Relaxed structures from a DFT study of CCHC(O)CHC adsorbed on Rh(211)

They can include metastable forms and reference structures, such as a clean host or a free molecule. Learned potentials proposed many of the starting structures, and made any amorphous part.

A slab (C5H2ORh72), relaxed in rev-vdW-DF2 with the first 36 atoms held:
80
Lattice="10.4379 0 0 -2.0876 10.227 0 0 0 25" pbc="T T F"
Rh 9.394 0.852 6
Rh 7.307 2.557 6
Rh 5.219 4.261 6
Rh 3.131 5.966 6
Rh 1.044 7.67 6
Rh -1.044 9.375 6
Rh 3.479 0 6.778
Rh 1.392 1.704 6.778
Rh -0.696 3.409 6.778
Rh 7.654 5.114 6.778
Rh 5.567 6.818 6.778
Rh 3.479 8.523 6.778
Rh 5.915 0.852 7.556
Rh 3.827 2.557 7.556
Rh 1.74 4.261 7.556
Rh -0.348 5.966 7.556
Rh 8.002 7.67 7.556
Rh 5.915 9.375 7.556
Rh 0 0 8.334
Rh 8.35 1.704 8.334
Rh 6.263 3.409 8.334
Rh 4.175 5.114 8.334
Rh 2.088 6.818 8.334
Rh 0 8.523 8.334
Rh 2.436 0.852 9.112
Rh 0.348 2.557 9.112
Rh 8.698 4.261 9.112
Rh 6.611 5.966 9.112
Rh 4.523 7.67 9.112
Rh 2.436 9.375 9.112
Rh 6.959 0 9.89
Rh 4.871 1.704 9.89
Rh 2.783 3.409 9.89
Rh 0.696 5.114 9.89
Rh -1.392 6.818 9.89
Rh 6.959 8.523 9.89
Rh 9.388 0.831 10.639
Rh 7.304 2.545 10.616
Rh 5.208 4.256 10.616
Rh 3.112 5.955 10.639
Rh 1.035 7.663 10.649
Rh -1.049 9.365 10.649
Rh 1.369 1.68 11.409
Rh 9.72 3.385 11.417
Rh 7.636 5.091 11.424
Rh 5.548 6.792 11.417
Rh 3.46 8.495 11.408
Rh 1.369 10.199 11.412
Rh 5.902 0.836 12.155
Rh 3.814 2.541 12.155
Rh 1.735 4.26 12.185
Rh -0.367 5.947 12.192
Rh 7.988 7.648 12.192
Rh 5.914 9.37 12.185
Rh 8.349 1.706 13.012
Rh 6.266 3.412 12.973
Rh 4.176 5.113 13.012
Rh 2.083 6.813 13.034
Rh -0.004 8.518 13.048
Rh 8.346 10.221 13.034
Rh 2.429 0.842 13.706
Rh 0.362 2.538 13.702
Rh 4.502 7.68 13.701
Rh 2.427 9.367 13.706
Rh 8.695 4.223 13.836
Rh 6.573 5.955 13.837
Rh 6.947 0.035 14.447
Rh 2.82 3.406 14.447
Rh 0.681 5.059 14.423
Rh 9.022 6.788 14.427
Rh 6.908 8.497 14.423
Rh 4.937 1.786 14.471
C 7.037 2.133 14.594
C 4.856 3.911 14.594
C 7.694 3.109 15.452
C 5.681 4.751 15.452
H 8.493 2.73 16.106
C 6.927 4.223 16.12
H 5.15 5.457 16.106
O 7.317 4.701 17.18

A slab (C5H2ORh72), relaxed in rev-vdW-DF2 with the first 36 atoms held:
80
Lattice="10.4379 0 0 -2.0876 10.227 0 0 0 25" pbc="T T F"
Rh 9.394 0.852 6
Rh 7.307 2.557 6
Rh 5.219 4.261 6
Rh 3.131 5.966 6
Rh 1.044 7.67 6
Rh -1.044 9.375 6
Rh 3.479 0 6.778
Rh 1.392 1.704 6.778
Rh -0.696 3.409 6.778
Rh 7.654 5.114 6.778
Rh 5.567 6.818 6.778
Rh 3.479 8.523 6.778
Rh 5.915 0.852 7.556
Rh 3.827 2.557 7.556
Rh 1.74 4.261 7.556
Rh -0.348 5.966 7.556
Rh 8.002 7.67 7.556
Rh 5.915 9.375 7.556
Rh 0 0 8.334
Rh 8.35 1.704 8.334
Rh 6.263 3.409 8.334
Rh 4.175 5.114 8.334
Rh 2.088 6.818 8.334
Rh 0 8.523 8.334
Rh 2.436 0.852 9.112
Rh 0.348 2.557 9.112
Rh 8.698 4.261 9.112
Rh 6.611 5.966 9.112
Rh 4.523 7.67 9.112
Rh 2.436 9.375 9.112
Rh 6.959 0 9.89
Rh 4.871 1.704 9.89
Rh 2.783 3.409 9.89
Rh 0.696 5.114 9.89
Rh -1.392 6.818 9.89
Rh 6.959 8.523 9.89
Rh 9.384 0.853 10.643
Rh 5.222 4.252 10.643
Rh 3.141 5.943 10.629
Rh 1.038 7.663 10.622
Rh -1.068 9.38 10.629
Rh 7.307 2.557 10.651
Rh 1.38 1.674 11.428
Rh 9.728 3.389 11.409
Rh 7.638 5.096 11.409
Rh 5.539 6.801 11.428
Rh 3.47 8.515 11.404
Rh 1.386 10.216 11.404
Rh 5.901 0.836 12.183
Rh 3.837 2.538 12.176
Rh 1.745 4.245 12.186
Rh -0.354 5.959 12.191
Rh 7.986 7.672 12.186
Rh 5.894 9.381 12.176
Rh 2.084 6.758 12.916
Rh -0.058 8.507 12.916
Rh 10.383 0.015 13.014
Rh 8.344 1.712 13.045
Rh 6.272 3.404 13.045
Rh 4.201 5.063 13.014
Rh 0.342 2.571 13.722
Rh 8.72 4.287 13.723
Rh 6.626 5.963 13.722
Rh 2.383 0.82 13.843
Rh 4.502 7.613 13.843
Rh 2.387 9.315 13.893
Rh 4.872 1.686 14.43
Rh 2.769 3.346 14.421
Rh 6.9 8.495 14.421
Rh 4.853 10.224 14.43
Rh 0.756 5.155 14.482
Rh -1.363 6.885 14.482
C 2.688 7.485 14.679
C 0.534 9.244 14.679
C 1.929 6.701 15.625
C -0.082 8.344 15.625
H 2.509 6.048 16.293
C 0.704 7.254 16.303
H -0.839 8.781 16.294
O 0.343 6.811 17.395

A slab (C5H2ORh72), relaxed in rev-vdW-DF2 with the first 36 atoms held:
80
Lattice="10.4379 0 0 -2.0876 10.227 0 0 0 25" pbc="T T F"
Rh 9.394 0.852 6
Rh 7.307 2.557 6
Rh 5.219 4.261 6
Rh 3.131 5.966 6
Rh 1.044 7.67 6
Rh -1.044 9.375 6
Rh 3.479 0 6.778
Rh 1.392 1.704 6.778
Rh -0.696 3.409 6.778
Rh 7.654 5.114 6.778
Rh 5.567 6.818 6.778
Rh 3.479 8.523 6.778
Rh 5.915 0.852 7.556
Rh 3.827 2.557 7.556
Rh 1.74 4.261 7.556
Rh -0.348 5.966 7.556
Rh 8.002 7.67 7.556
Rh 5.915 9.375 7.556
Rh 0 0 8.334
Rh 8.35 1.704 8.334
Rh 6.263 3.409 8.334
Rh 4.175 5.114 8.334
Rh 2.088 6.818 8.334
Rh 0 8.523 8.334
Rh 2.436 0.852 9.112
Rh 0.348 2.557 9.112
Rh 8.698 4.261 9.112
Rh 6.611 5.966 9.112
Rh 4.523 7.67 9.112
Rh 2.436 9.375 9.112
Rh 6.959 0 9.89
Rh 4.871 1.704 9.89
Rh 2.783 3.409 9.89
Rh 0.696 5.114 9.89
Rh -1.392 6.818 9.89
Rh 6.959 8.523 9.89
Rh 9.394 0.844 10.641
Rh 7.314 2.531 10.634
Rh 5.214 4.255 10.631
Rh 3.104 5.968 10.634
Rh 1.035 7.669 10.641
Rh -1.044 9.375 10.647
Rh 1.375 1.685 11.406
Rh 9.717 3.392 11.422
Rh 7.647 5.106 11.4
Rh 5.561 6.809 11.4
Rh 3.468 8.495 11.422
Rh 1.376 10.207 11.406
Rh 5.9 0.848 12.214
Rh 3.824 2.553 12.184
Rh 1.738 4.246 12.214
Rh -0.363 5.971 12.172
Rh 7.993 7.659 12.18
Rh 5.923 9.361 12.172
Rh 6.268 3.359 12.934
Rh 4.125 5.108 12.934
Rh 8.373 1.657 13.015
Rh 2.036 6.831 13.016
Rh -0.005 8.529 13.04
Rh -2.081 10.223 13.04
Rh 2.437 0.854 13.704
Rh 0.346 2.549 13.714
Rh 2.428 9.372 13.714
Rh 8.701 4.212 13.837
Rh 4.474 7.662 13.837
Rh 6.589 5.939 13.877
Rh 0.634 5.091 14.422
Rh -1.391 6.824 14.43
Rh 6.965 8.525 14.43
Rh 4.861 10.162 14.422
Rh 4.914 1.689 14.497
Rh 2.759 3.448 14.496
C 6.909 4.135 14.683
C 4.757 5.891 14.683
C 6.122 3.323 15.568
C 4.119 4.956 15.568
C 4.742 3.675 15.922
H 6.621 2.618 16.247
H 3.33 5.303 16.248
O 3.995 2.757 16.469

A slab (C5H2ORh72), relaxed in rev-vdW-DF2 with the first 36 atoms held:
80
Lattice="10.4379 0 0 -2.0876 10.227 0 0 0 25" pbc="T T F"
Rh 9.394 0.852 6
Rh 7.307 2.557 6
Rh 5.219 4.261 6
Rh 3.131 5.966 6
Rh 1.044 7.67 6
Rh -1.044 9.375 6
Rh 3.479 0 6.778
Rh 1.392 1.704 6.778
Rh -0.696 3.409 6.778
Rh 7.654 5.114 6.778
Rh 5.567 6.818 6.778
Rh 3.479 8.523 6.778
Rh 5.915 0.852 7.556
Rh 3.827 2.557 7.556
Rh 1.74 4.261 7.556
Rh -0.348 5.966 7.556
Rh 8.002 7.67 7.556
Rh 5.915 9.375 7.556
Rh 0 0 8.334
Rh 8.35 1.704 8.334
Rh 6.263 3.409 8.334
Rh 4.175 5.114 8.334
Rh 2.088 6.818 8.334
Rh 0 8.523 8.334
Rh 2.436 0.852 9.112
Rh 0.348 2.557 9.112
Rh 8.698 4.261 9.112
Rh 6.611 5.966 9.112
Rh 4.523 7.67 9.112
Rh 2.436 9.375 9.112
Rh 6.959 0 9.89
Rh 4.871 1.704 9.89
Rh 2.783 3.409 9.89
Rh 0.696 5.114 9.89
Rh -1.392 6.818 9.89
Rh 6.959 8.523 9.89
Rh 9.383 0.839 10.649
Rh 3.122 5.955 10.65
Rh 1.04 7.668 10.647
Rh 7.3 2.547 10.66
Rh 5.215 4.248 10.665
Rh -1.051 9.364 10.652
Rh 1.366 1.683 11.396
Rh 9.715 3.392 11.421
Rh 7.651 5.097 11.397
Rh 5.556 6.784 11.422
Rh 3.463 8.502 11.396
Rh 1.376 10.212 11.389
Rh 5.906 0.855 12.184
Rh 3.827 2.556 12.187
Rh 1.726 4.255 12.165
Rh -0.34 5.968 12.174
Rh 7.994 7.659 12.201
Rh 5.909 9.372 12.178
Rh 8.374 1.668 13.027
Rh 4.128 5.124 13.01
Rh 2.073 6.82 13.034
Rh 0.007 8.522 13.014
Rh -2.082 10.213 13.031
Rh 6.232 3.38 13.113
Rh 2.427 0.835 13.693
Rh 0.361 2.508 13.694
Rh 4.484 7.682 13.7
Rh 2.412 9.365 13.694
Rh 8.706 4.213 13.823
Rh 6.557 6.039 13.799
Rh 4.801 1.625 14.443
Rh 2.745 3.36 14.423
Rh 6.886 8.569 14.438
Rh 4.817 10.202 14.422
Rh 0.746 5.077 14.502
Rh -1.405 6.95 14.486
C 6.942 4.253 14.718
C -0.991 5.184 15.395
C 6.471 5.012 15.803
H 5.448 4.876 16.169
C 8.811 5.878 16.44
C 7.363 5.72 16.774
H -1.039 6.328 17.247
O 6.906 6.171 17.819
